Relaxed crystal structures

Hg2TeO5 (C2/c), relaxed in r2SCAN:
{"group": "C2/c", "cell": {"a": 11.107, "b": 5.488, "c": 7.535, "beta": 110.6}, "sites": [["Hg", "8f", 0.1595, 0.4887, 0.322], ["Te", "4a", 0, 0, 0], ["O", "4e", 0, 0.0912, 0.25], ["O", "8f", 0.1125, 0.2731, 0.0278], ["O", "8f", 0.148, 0.2061, 0.6011]]}

Hg2TeO5 (Pna21), relaxed in r2SCAN:
{"group": "Pna2_1", "cell": {"a": 7.371, "b": 5.913, "c": 10.005}, "sites": [["Hg", "4a", 0.0228, 0.2338, 0], ["Hg", "4a", 0.234, 0.2215, 0.3403], ["Te", "4a", 0.1366, 0.7425, 0.1673], ["O", "4a", 0.0604, 0.0442, 0.2176], ["O", "4a", 0.0936, 0.8433, 0.9846], ["O", "4a", 0.115, 0.3697, 0.6667], ["O", "4a", 0.1665, 0.6553, 0.3496], ["O", "4a", 0.2159, 0.4567, 0.1063]]}

Cd2SeO5 (C2/c), relaxed in r2SCAN:
{"group": "C2/c", "cell": {"a": 10.516, "b": 5.23, "c": 7.248, "beta": 109.81}, "sites": [["Cd", "8f", 0.1646, 0.4663, 0.3293], ["Se", "4a", 0, 0, 0], ["O", "4e", 0, 0.1206, 0.25], ["O", "8f", 0.1246, 0.2308, 0.023], ["O", "8f", 0.1334, 0.2308, 0.6001]]}

Zn2SeO5 (C2/c), relaxed in r2SCAN:
{"group": "C2/c", "cell": {"a": 10.145, "b": 4.964, "c": 6.992, "beta": 111.69}, "sites": [["Zn", "8f", 0.144, 0.5044, 0.2569], ["Se", "4a", 0, 0, 0], ["O", "4e", 0, 0.1668, 0.25], ["O", "8f", 0.0857, 0.2991, -0.0271], ["O", "8f", 0.1668, 0.1535, 0.6292]]}
